Relaxed structures from a DFT study of Al substituting for Cu at the coincidence interface of Al-terminated θ-CuAl2(001) with O-terminated α-quartz SiO2(0001)

They can include metastable forms and reference structures, such as a clean host or a free molecule. Learned potentials proposed many of the starting structures, and made any amorphous part.

A slab (Al61Cu29O60Si25, net moment 1.7 μB), relaxed in r2SCAN with the first 33 atoms held:
175
Lattice="6.0007 6.0007 0 -12.0015 6.0007 0 0 0 34.44" pbc="T T F"
Si 0.973 8.276 14.96
Si -8.948 5.575 15.169
Si -3.844 6.82 15.224
Si -0.735 3.488 15.343
Si -7.188 10.127 15.366
O -0.461 8.734 15.455
O -10.153 6.341 15.935
O -2.442 6.659 16.078
O 3.544 3.689 16.25
O -8.274 4.513 16.232
O -5.091 6.608 16.162
O 2.003 7.923 16.155
O 0.512 3.317 16.334
O -2.027 3.926 16.295
Al -1.923 8.589 16.326
O -5.868 10.186 16.315
Al -11.251 5.637 17.222
Cu -9.641 8.009 17.177
Al -3.192 2.905 17.411
Al -2.028 5.475 17.397
Cu 2.129 6.307 17.576
Al 0.736 4.32 17.81
Al -5.433 6.169 17.845
Al 3.356 4.197 17.956
Al -7.807 4.883 18.028
Cu -5.854 8.768 18.124
Cu 0.384 1.928 18.578
Cu -5.693 3.621 18.627
Al 4.371 6.695 18.581
Al -0.073 6.829 18.58
Al -7.758 7.617 18.769
Cu -3.624 4.786 19.001
Al -4.044 9.908 18.999
O -8.61 7.803 6.536
O -3.499 9.713 6.499
O -0.251 0.678 6.572
O -3.272 3.976 6.566
O 1.535 5.71 6.668
O -10.897 6.509 7.41
O -6.266 7.833 7.606
O -2.17 4.13 7.737
O 2.666 5.837 7.811
Si -4.073 9.254 7.903
Si -7.907 7.769 7.985
Si -3.749 4.033 8.112
O -5.751 9.105 8.076
Si -0.336 0.578 8.184
Si 1.139 5.428 8.211
O -3.459 7.805 8.329
O -4.453 5.332 8.738
O -4.337 2.75 8.847
O 0.857 3.971 8.789
O -8.238 6.422 8.812
O 5.197 5.309 8.992
O -8.239 9.001 8.992
O -0.682 1.851 9.092
O 0.29 6.52 9.052
O -3.818 10.295 9.144
Si -3.896 6.705 9.4
Si -0.028 3.116 9.833
Si -7.515 10.153 9.838
Si -8.951 5.439 9.856
Si 0.897 7.783 9.877
O -2.596 6.331 10.292
O -1.212 4.04 10.4
O -5.058 7.265 10.376
O -0.261 8.589 10.649
O -7.792 4.751 10.75
O 3.323 4.896 10.692
O -9.931 6.254 10.874
O 1.947 7.182 10.944
O -6.459 9.519 10.896
O 0.881 2.593 11.069
Si -1.937 5.208 11.223
Si -5.687 8.237 11.476
Si -6.906 3.726 11.588
Si 2.693 5.963 11.698
Si -10.466 7.374 11.901
O -3.102 4.442 12.048
O -0.88 5.971 12.178
O -5.736 4.554 12.346
O -6.723 7.332 12.34
O -4.51 8.784 12.451
O 1.608 5.115 12.576
O 3.806 6.692 12.606
O -1.876 9.015 12.703
O -9.252 7.948 12.828
O 0.416 0.741 12.903
Si -4.31 4.619 13.085
Si 0.268 5.689 13.272
Si -3.317 9.239 13.384
Si -7.78 7.763 13.474
Si -1.004 0.797 13.672
O -4.025 6.044 13.836
O -9.487 4.76 13.883
O 0.761 7.034 13.977
O -7.145 9.105 14.12
O -4.251 3.467 14.194
O -0.402 4.703 14.353
O -1.113 2.177 14.514
O -7.862 6.651 14.662
O 4.767 5.63 14.765
O -3.392 8.396 14.838
Cu -1.883 8.475 18.862
Cu -9.749 6.339 19.173
Cu -1.035 4.291 19.54
Cu -4.082 7.398 19.534
Cu 2.045 7.707 19.593
Cu -7.034 10.362 19.69
Al -2.113 6.315 20.655
Al -5.122 5.41 20.847
Al 0.914 5.452 20.797
Al -6.027 8.335 20.832
Al -0.185 2.328 20.919
Al 2.839 3.523 20.906
Al -0.104 8.392 20.875
Al -7.962 6.364 21.043
Al -3.088 3.521 21.055
Al 3.895 6.331 21.073
Al -2.886 9.223 21.103
Al -4.905 11.178 21.13
Cu -10.085 7.388 21.881
Cu -6.996 4.366 22.074
Cu -1.026 4.4 22.1
Cu -4.045 7.318 22.078
Cu 1.912 7.415 22.053
Cu -7.031 10.339 22.096
Al -0.111 0.443 23.239
Al 0.985 3.391 23.246
Al -8.049 8.306 23.192
Al -2.002 2.363 23.322
Al -4.98 3.459 23.277
Al -9.087 5.309 23.275
Al -3.038 5.346 23.293
Al 2.853 5.286 23.3
Al -6.093 6.425 23.267
Al -0.071 6.381 23.286
Al -4.994 9.375 23.281
Al -1.959 8.267 23.361
Cu -10.059 7.349 24.41
Cu -7.05 4.377 24.481
Cu -4.064 7.362 24.482
Cu 1.956 7.373 24.458
Cu -7.046 10.339 24.455
Cu -1.035 4.378 24.634
Al 2.915 3.376 25.603
Al -5.027 5.321 25.64
Al -8.012 6.432 25.617
Al 4.012 6.398 25.598
Al -6.123 8.309 25.644
Al -0.106 8.328 25.616
Al -3.123 9.43 25.627
Al -5.001 11.313 25.596
Al -0.051 2.267 25.673
Al -3.143 3.403 25.7
Al 1.059 5.339 25.705
Al -2.048 6.461 25.723
Cu -7.076 4.394 26.902
Cu -10.031 7.335 26.902
Cu -4.101 7.396 26.934
Cu 1.952 7.365 26.922
Cu -7.038 10.35 26.871
Al -1.044 4.368 27.225
Al -0.011 0.295 27.922
Al -1.955 2.01 27.923
Al -5.091 3.376 27.939
Al 1.308 3.411 27.93
Al -9.138 5.276 27.869
Al -3.412 5.313 27.944
Al 2.996 5.352 27.93
Al -6.186 6.47 27.889
Al -0.147 6.734 27.937
Al -7.995 8.328 27.912
Al -2.105 8.436 27.947
Al -5 9.46 27.889

A slab (Al60Cu30O60Si25, net moment 1.7 μB), relaxed in r2SCAN with the first 33 atoms held:
175
Lattice="6.0007 6.0007 0 -12.0015 6.0007 0 0 0 34.44" pbc="T T F"
Si 0.973 8.276 14.96
Si -8.948 5.575 15.169
Si -3.844 6.82 15.224
Si -0.735 3.488 15.343
Si -7.188 10.127 15.366
O -0.461 8.734 15.455
O -10.153 6.341 15.935
O -2.442 6.659 16.078
O 3.544 3.689 16.25
O -8.274 4.513 16.232
O -5.091 6.608 16.162
O 2.003 7.923 16.155
O 0.512 3.317 16.334
O -2.027 3.926 16.295
Al -1.923 8.589 16.326
O -5.868 10.186 16.315
Al -11.251 5.637 17.222
Cu -9.641 8.009 17.177
Al -3.192 2.905 17.411
Al -2.028 5.475 17.397
Cu 2.129 6.307 17.576
Al 0.736 4.32 17.81
Al -5.433 6.169 17.845
Al 3.356 4.197 17.956
Al -7.807 4.883 18.028
Cu -5.854 8.768 18.124
Cu 0.384 1.928 18.578
Cu -5.693 3.621 18.627
Al 4.371 6.695 18.581
Al -0.073 6.829 18.58
Al -7.758 7.617 18.769
Cu -3.624 4.786 19.001
Al -4.044 9.908 18.999
O -8.615 7.799 6.539
O -3.51 9.716 6.498
O -0.257 0.679 6.573
O -3.263 3.972 6.568
O 1.552 5.706 6.677
O -10.9 6.511 7.405
O -6.269 7.835 7.605
O -2.165 4.125 7.743
O 2.675 5.836 7.825
Si -4.077 9.255 7.905
Si -7.91 7.771 7.986
Si -3.745 4.032 8.112
O -5.754 9.105 8.083
Si -0.336 0.579 8.184
Si 1.146 5.425 8.217
O -3.46 7.807 8.329
O -4.449 5.332 8.736
O -4.339 2.75 8.845
O 0.859 3.968 8.792
O -8.238 6.426 8.818
O 5.207 5.308 8.997
O -8.24 9.005 8.99
O -0.683 1.851 9.093
O 0.294 6.518 9.055
O -3.818 10.297 9.144
Si -3.895 6.705 9.4
Si -0.029 3.115 9.835
Si -7.513 10.154 9.839
Si -8.952 5.439 9.858
Si 0.899 7.783 9.877
O -2.595 6.332 10.292
O -1.213 4.04 10.4
O -5.058 7.263 10.376
O 3.326 4.899 10.691
O -0.26 8.587 10.651
O -7.793 4.749 10.751
O -9.933 6.252 10.877
O 1.952 7.186 10.944
O -6.461 9.516 10.898
O 0.879 2.591 11.071
Si -1.937 5.209 11.224
Si -5.687 8.235 11.477
Si -6.906 3.725 11.589
Si 2.695 5.965 11.697
Si -10.465 7.373 11.903
O -3.102 4.442 12.048
O -0.881 5.971 12.179
O -5.737 4.554 12.347
O -6.721 7.33 12.342
O -4.509 8.783 12.451
O 1.609 5.117 12.573
O 3.809 6.694 12.605
O -1.876 9.014 12.704
O -9.25 7.949 12.828
O 0.418 0.741 12.907
Si -4.311 4.619 13.086
Si 0.269 5.689 13.272
Si -3.316 9.238 13.384
Si -7.779 7.762 13.475
Si -1.004 0.797 13.673
O -4.025 6.044 13.836
O -9.486 4.76 13.882
O 0.761 7.035 13.976
O -7.144 9.104 14.12
O -4.251 3.468 14.194
O -0.401 4.702 14.352
O -1.114 2.177 14.514
O -7.862 6.651 14.663
O 4.766 5.63 14.765
O -3.393 8.397 14.838
Cu -1.886 8.473 18.866
Cu -9.753 6.347 19.189
Cu -1.036 4.268 19.514
Cu -4.09 7.399 19.542
Cu 2.036 7.693 19.587
Cu -7.026 10.354 19.697
Al -2.116 6.316 20.628
Al 0.945 5.434 20.754
Al -6.022 8.334 20.849
Al -0.189 2.288 20.899
Al 2.868 3.497 20.92
Al -5.124 5.412 20.864
Al -0.109 8.397 20.877
Al -3.11 3.507 21.031
Al 3.901 6.3 21.072
Al -7.959 6.365 21.063
Al -2.881 9.222 21.109
Al -4.901 11.161 21.144
Cu -10.081 7.371 21.899
Cu -1.022 4.392 22.004
Cu 1.915 7.399 22.038
Cu -6.997 4.369 22.103
Cu -4.046 7.322 22.095
Cu -7.019 10.317 22.119
Al 1.009 3.381 23.193
Al -3.05 5.334 23.241
Al -0.076 6.392 23.221
Al -8.036 8.295 23.236
Al -0.096 0.41 23.266
Al -2.004 2.321 23.258
Al -4.99 3.434 23.293
Al -9.075 5.293 23.316
Al 2.879 5.277 23.32
Al -6.079 6.403 23.319
Al -4.989 9.364 23.325
Al -1.964 8.284 23.391
Cu -1.021 4.352 24.421
Cu -10.057 7.344 24.43
Cu 1.963 7.355 24.447
Cu -7.029 4.357 24.538
Cu -4.042 7.34 24.514
Cu -7.044 10.332 24.5
Al -0.088 2.295 25.599
Al -3.079 3.411 25.615
Al 2.895 3.375 25.639
Al 1.013 5.299 25.612
Al -1.969 6.383 25.635
Al 4.006 6.397 25.64
Al -4.986 5.297 25.697
Al -8.01 6.415 25.658
Al -6.102 8.3 25.689
Al -0.069 8.293 25.669
Al -3.096 9.404 25.708
Al -4.999 11.304 25.651
Cu -1.03 4.334 26.877
Cu -10.064 7.348 26.919
Cu 1.973 7.348 26.908
Cu -7.056 10.355 26.945
Cu -7.036 4.34 26.994
Cu -4.046 7.348 26.974
Al -0.131 0.429 27.884
Al -1.964 2.287 27.868
Al -4.907 3.434 27.891
Al 1.018 3.424 27.873
Al -9.135 5.283 27.909
Al -3.074 5.261 27.891
Al 2.852 5.264 27.873
Al -0.047 6.343 27.916
Al -6.181 6.477 27.895
Al -1.897 8.187 27.879
Al -8.028 8.309 27.92
Al -4.969 9.45 27.913
